Relaxed structures from a DFT study of gaseous FeCp2; name: bis(cyclopentadienyl)iron

They can include metastable forms and fragments. An ion may have rearranged or come apart. Learned potentials proposed many of the starting structures.

The neutral form of FeCp2 (10 C, 1 Fe and 10 H atoms, singlet), relaxed in ωB97X-D3(BJ):
21
pbc="F F F"
Fe 0 0 0
C -1.226 1.059 -1.251
C -0.636 -0.04 -1.945
C 0.781 0.113 -1.888
C 1.067 1.307 -1.16
C -0.173 1.891 -0.766
H -2.292 1.215 -1.089
H -1.173 -0.868 -2.406
H 1.517 -0.577 -2.3
H 2.059 1.687 -0.918
H -0.295 2.795 -0.17
C 0.193 -1.888 0.766
C -1.059 -1.322 1.15
C -0.796 -0.125 1.882
C 0.619 0.047 1.951
C 1.23 -1.042 1.262
H 0.332 -2.789 0.17
H -2.043 -1.715 0.898
H -1.545 0.554 2.288
H 1.14 0.882 2.418
H 2.3 -1.184 1.11

The cation of FeCp2 (10 C, 1 Fe and 10 H atoms, charge +1, doublet), relaxed in ωB97X-D3(BJ):
21
pbc="F F F"
Fe 0 0 0
C -1.239 1.026 -1.284
C -0.58 -0.029 -1.989
C 0.823 0.213 -1.929
C 1.035 1.41 -1.192
C -0.234 1.914 -0.79
H -2.314 1.131 -1.143
H -1.062 -0.878 -2.475
H 1.603 -0.429 -2.341
H 2.004 1.839 -0.936
H -0.405 2.808 -0.19
C 1.244 -0.994 1.306
C 0.272 -1.91 0.798
C -1.017 -1.439 1.175
C -0.851 -0.234 1.911
C 0.545 0.046 1.994
H 2.324 -1.072 1.184
H 0.477 -2.801 0.204
H -1.969 -1.896 0.904
H -1.654 0.388 2.307
H 0.997 0.908 2.487

The anion of FeCp2 (10 C, 1 Fe and 10 H atoms, charge -1, quartet), relaxed in ωB97X-D3(BJ):
21
pbc="F F F"
Fe 0 -0.001 -0.001
C -1.13 1.158 -1.489
C -0.523 0.123 -2.271
C 0.872 0.393 -2.349
C 1.137 1.577 -1.617
C -0.09 2.052 -1.076
H -2.2 1.292 -1.318
H -1.044 -0.703 -2.758
H 1.616 -0.233 -2.847
H 2.122 2.023 -1.456
H -0.222 2.966 -0.493
C 0.086 -2.053 1.076
C -1.139 -1.573 1.619
C -0.868 -0.391 2.351
C 0.527 -0.125 2.269
C 1.129 -1.161 1.487
H 0.214 -2.967 0.493
H -2.126 -2.016 1.459
H -1.61 0.237 2.851
H 1.051 0.701 2.755
H 2.198 -1.298 1.313
